Relaxed surfaces of CuI (F-43m)

Miller indices refer to the conventional cell with roughly a = 6.0 Å. A slab's termination, or an adsorbate's site, needn't be the most stable one. Unless it was free, the lattice is the bulk crystal's, which may come from another functional.

A (110) slab (4 Cu and 4 I atoms), relaxed in RPBE:
8
Lattice="4.3812 0 0 0 6.196 0 0 0 20.8519" pbc="T T F"
I 2.191 1.491 6.997
Cu 0 0.387 7.798
Cu 2.191 2.897 9.231
I 0 4.521 9.364
I 2.191 1.423 11.487
Cu 0 5.995 11.621
Cu 2.191 3.486 13.054
I 0 4.589 13.855

A (110) slab with O added as an adsorbate (8 Cu, 8 I and 1 O atoms), relaxed in RPBE with the first 8 atoms held:
17
Lattice="4.3812 6.196 0 -4.3812 6.196 0 0 0 20.8519" pbc="T T F"
I -2.191 7.687 5.747
I 2.191 7.687 5.747
Cu 0 0.387 6.548
Cu 0 6.584 6.548
Cu -2.191 9.093 7.981
Cu 2.191 9.093 7.981
I 0 4.521 8.114
I 0 10.717 8.114
I 2.211 7.547 10.223
I -2.172 7.629 10.189
Cu 0.001 5.987 10.363
Cu 0.13 12.159 10.437
Cu -2.208 3.401 11.748
Cu 2.067 3.146 12.001
I -0.111 4.604 12.559
I 0.418 11.094 12.793
O -1.331 10.328 13.285

A (110) slab with CO added as an adsorbate (1 C, 8 Cu, 8 I and 1 O atoms), relaxed in RPBE with the first 8 atoms held:
18
Lattice="4.3812 6.196 0 -4.3812 6.196 0 0 0 20.8519" pbc="T T F"
I -2.191 7.687 5.747
I 2.191 7.687 5.747
Cu 0 0.387 6.548
Cu 0 6.584 6.548
Cu -2.191 9.093 7.981
Cu 2.191 9.093 7.981
I 0 4.521 8.114
I 0 10.717 8.114
I -2.19 7.61 10.231
Cu 0.029 6.033 10.338
I 2.191 7.648 10.268
Cu -0.027 12.229 10.338
Cu 2.19 3.464 11.823
I -0.026 4.571 12.539
I 0.028 10.765 12.538
Cu 2.191 9.114 12.571
C 2.196 8.117 14.131
O 2.199 7.577 15.143

A (110) slab (8 Cu and 8 I atoms), relaxed in RPBE with the first 8 atoms held:
16
Lattice="4.3812 6.196 0 -4.3812 6.196 0 0 0 20.8519" pbc="T T F"
I -2.191 7.687 5.747
I 2.191 7.687 5.747
Cu 0 0.387 6.548
Cu 0 6.584 6.548
Cu -2.191 9.093 7.981
Cu 2.191 9.093 7.981
I 0 4.521 8.114
I 0 10.717 8.114
I -2.191 7.616 10.234
I 2.191 7.616 10.233
Cu 0 6.011 10.365
Cu 0 12.207 10.365
Cu -2.191 3.476 11.809
Cu 2.191 3.474 11.814
I 0 4.591 12.592
I 0 10.787 12.592
